Relaxed structures: Fddd SrN6(011) on Fddd InOF(101)

1 cell of SrN6(011) on 1 of InOF(101), with [100] along [10-1]; the film is strained by +2.4% and +1.7% in the plane and −0.9% along its normal. The learned potential PET-MAD placed the film on the substrate, for up to three pairs of terminations. DFT then relaxed up to 6 Å on each side of the interface, with the rest of the substrate held and the rest of the film rigid, and the same atoms of each slab alone.

The interface (28 F, 28 In, 60 N, 28 O and 10 Sr atoms), relaxed in r2SCAN+rVV10:
154
Lattice="6.2058 0 0 0 8.3899 0 0 0 53.76" pbc="T T F"
F 1.407 7.461 6.995
O 1.524 2.11 7.582
O 4.692 8.335 7.608
F 4.142 5.061 7.946
F 0.924 5.066 8.025
In 2.68 0.334 8.197
In 5.905 6.764 8.254
In 5.845 1.601 8.427
In 2.551 3.737 8.384
O 3.877 2.126 9.053
O 0.791 0.035 9.255
F 3.122 7.164 9.669
F 0.128 3.18 9.811
O 2.623 4.21 10.441
O 5.745 6.26 10.363
F 5.34 1.059 11.238
In 3.798 2.514 11.213
In 3.789 5.898 11.219
F 2.329 0.997 11.305
In 0.668 4.62 11.276
In 0.7 7.971 11.262
O 4.914 4.21 12.029
O 1.826 6.287 12.039
F 1.24 3.146 12.687
F 4.343 7.341 12.687
O 0.642 0 13.345
O 3.745 2.098 13.345
In 4.895 0.418 14.137
In 1.792 1.679 14.137
In 4.895 3.776 14.137
F 0.24 5.244 14.137
F 3.343 5.244 14.137
In 1.792 6.711 14.137
O 2.942 0 14.93
O 6.045 2.098 14.93
F 2.344 3.146 15.588
F 5.447 7.341 15.588
O 4.848 4.195 16.245
O 1.745 6.292 16.245
F 1.344 1.049 17.038
F 4.447 1.049 17.038
In 5.998 2.516 17.038
In 2.895 4.613 17.038
In 5.998 5.874 17.038
In 2.895 7.971 17.038
O 0.943 4.195 17.83
O 4.045 6.292 17.83
F 3.447 3.146 18.488
F 0.344 7.341 18.488
O 2.849 0 19.145
O 5.952 2.098 19.145
In 0.896 0.418 19.938
In 3.999 1.679 19.938
In 0.896 3.776 19.938
F 2.447 5.244 19.938
F 5.55 5.244 19.938
In 3.999 6.711 19.938
O 5.149 0 20.73
O 2.046 2.098 20.73
F 4.551 3.146 21.388
F 1.448 7.341 21.388
O 0.857 4.189 22.04
O 3.958 6.304 22.019
F 3.528 1.054 22.824
In 2.01 2.53 22.843
In 5.116 4.636 22.782
In 2.003 5.873 22.827
In 5.085 7.966 22.845
F 0.402 1.103 22.906
O 3.187 4.229 23.588
O 0.046 6.269 23.64
F 2.559 7.299 24.255
F 5.549 3.244 24.372
O 4.984 8.339 24.913
O 1.929 2.219 24.951
In 6.151 1.638 25.642
In 3.05 0.417 25.723
In 3.279 3.759 25.667
F 1.619 5.147 25.749
In 0.089 6.711 25.743
F 4.705 5.265 25.999
O 1.096 0.057 26.351
O 4.238 2.072 26.546
F 3.623 7.467 27.232
N 0.444 2.856 27.742
N 1.473 3.356 27.927
N 0.335 6.43 27.988
N 2.537 3.851 28.078
N 5.92 7.202 28.635
Sr 4.471 2.098 29.135
Sr 2.857 6.378 29.165
N 5.294 7.915 29.304
N 2.234 0.604 29.559
N 4.934 4.638 29.871
N 1.383 1.185 30.12
N 5.958 4.998 30.309
N 0.524 1.778 30.651
N 0.784 5.381 30.715
N 3.782 2.418 31.718
N 3.484 6.774 31.741
N 4.465 7.256 32.165
N 2.898 2.973 32.261
N 5.451 7.724 32.59
N 2.014 3.497 32.817
Sr 5.981 1.899 33.206
Sr 1.373 6.094 33.209
N 1.942 0.494 33.655
N 5.412 4.705 33.655
N 2.906 0.826 34.223
N 4.441 5.014 34.234
N 3.909 1.138 34.773
N 3.443 5.332 34.775
N 0.347 2.641 35.703
N 0.806 6.845 35.702
N 6.015 7.164 36.248
N 1.333 2.974 36.254
N 2.314 3.287 36.82
N 5.038 7.481 36.811
Sr 4.476 1.883 37.268
Sr 2.878 6.078 37.265
N 2.309 0.494 37.713
N 5.045 4.673 37.713
N 1.338 0.804 38.292
N 6.008 5.005 38.281
N 0.34 1.121 38.834
N 0.806 5.317 38.831
N 3.909 2.634 39.76
N 3.45 6.82 39.762
N 2.913 2.953 40.306
N 4.436 7.153 40.312
N 1.935 3.27 40.869
N 5.417 7.466 40.879
Sr 5.981 1.867 41.324
Sr 1.373 6.062 41.326
N 1.942 0.463 41.772
N 5.412 4.673 41.772
N 2.883 0.898 42.306
N 4.468 5.096 42.31
N 3.83 1.367 42.815
N 3.516 5.552 42.822
N 0.391 2.396 43.856
N 0.749 6.599 43.855
N 5.999 7.07 44.345
N 1.343 2.869 44.351
N 5.049 7.524 44.85
N 2.292 3.323 44.858
Sr 4.466 1.783 45.357
Sr 2.872 5.98 45.356
N 2.427 0.196 46.112
N 4.911 4.388 46.115
N 1.395 0.683 46.439
N 5.941 4.883 46.435
N 0.735 5.384 46.742
N 0.395 1.177 46.755

The strained slab of Fddd SrN6(011) alone (60 N and 10 Sr atoms), relaxed in r2SCAN+rVV10:
70
Lattice="6.2058 0 0 0 8.3899 0 0 0 32" pbc="T T F"
N 0.432 2.704 6.526
N 0.754 6.892 6.532
N 1.433 3.193 6.85
N 5.96 7.384 6.853
N 2.468 3.678 7.179
N 4.926 7.872 7.18
Sr 4.499 2.074 7.915
Sr 2.896 6.268 7.918
N 2.328 0.514 8.422
N 5.066 4.708 8.428
N 1.384 0.991 8.922
N 6.012 5.183 8.927
N 0.437 1.482 9.412
N 0.755 5.672 9.416
N 3.847 2.483 10.466
N 3.553 6.682 10.468
N 2.91 3.008 10.942
N 4.491 7.206 10.942
N 1.974 3.512 11.43
N 5.429 7.709 11.428
Sr 6.005 1.896 11.945
Sr 1.397 6.091 11.948
N 1.966 0.491 12.394
N 5.437 4.702 12.394
N 2.93 0.823 12.962
N 4.465 5.011 12.973
N 3.934 1.135 13.512
N 3.467 5.329 13.514
N 0.371 2.638 14.442
N 0.83 6.842 14.441
N 1.358 2.971 14.993
N 6.04 7.161 14.987
N 5.062 7.478 15.55
N 2.339 3.284 15.559
Sr 4.5 1.88 16.006
Sr 2.902 6.075 16.004
N 2.334 0.491 16.452
N 5.069 4.67 16.452
N 1.362 0.801 17.031
N 6.033 5.002 17.02
N 0.364 1.118 17.573
N 0.831 5.314 17.57
N 3.933 2.631 18.499
N 3.474 6.817 18.501
N 2.937 2.95 19.045
N 4.461 7.15 19.052
N 1.959 3.267 19.608
N 5.442 7.463 19.618
Sr 6.005 1.864 20.063
Sr 1.397 6.059 20.065
N 1.966 0.46 20.511
N 5.437 4.67 20.511
N 2.907 0.895 21.045
N 4.493 5.093 21.049
N 3.854 1.364 21.554
N 3.541 5.549 21.561
N 0.416 2.393 22.595
N 0.773 6.596 22.594
N 1.368 2.866 23.09
N 6.023 7.067 23.084
N 2.317 3.32 23.597
N 5.073 7.521 23.589
Sr 4.49 1.78 24.096
Sr 2.896 5.977 24.095
N 2.451 0.193 24.851
N 4.935 4.385 24.854
N 1.42 0.68 25.178
N 5.965 4.88 25.174
N 0.419 1.174 25.494
N 0.76 5.381 25.481
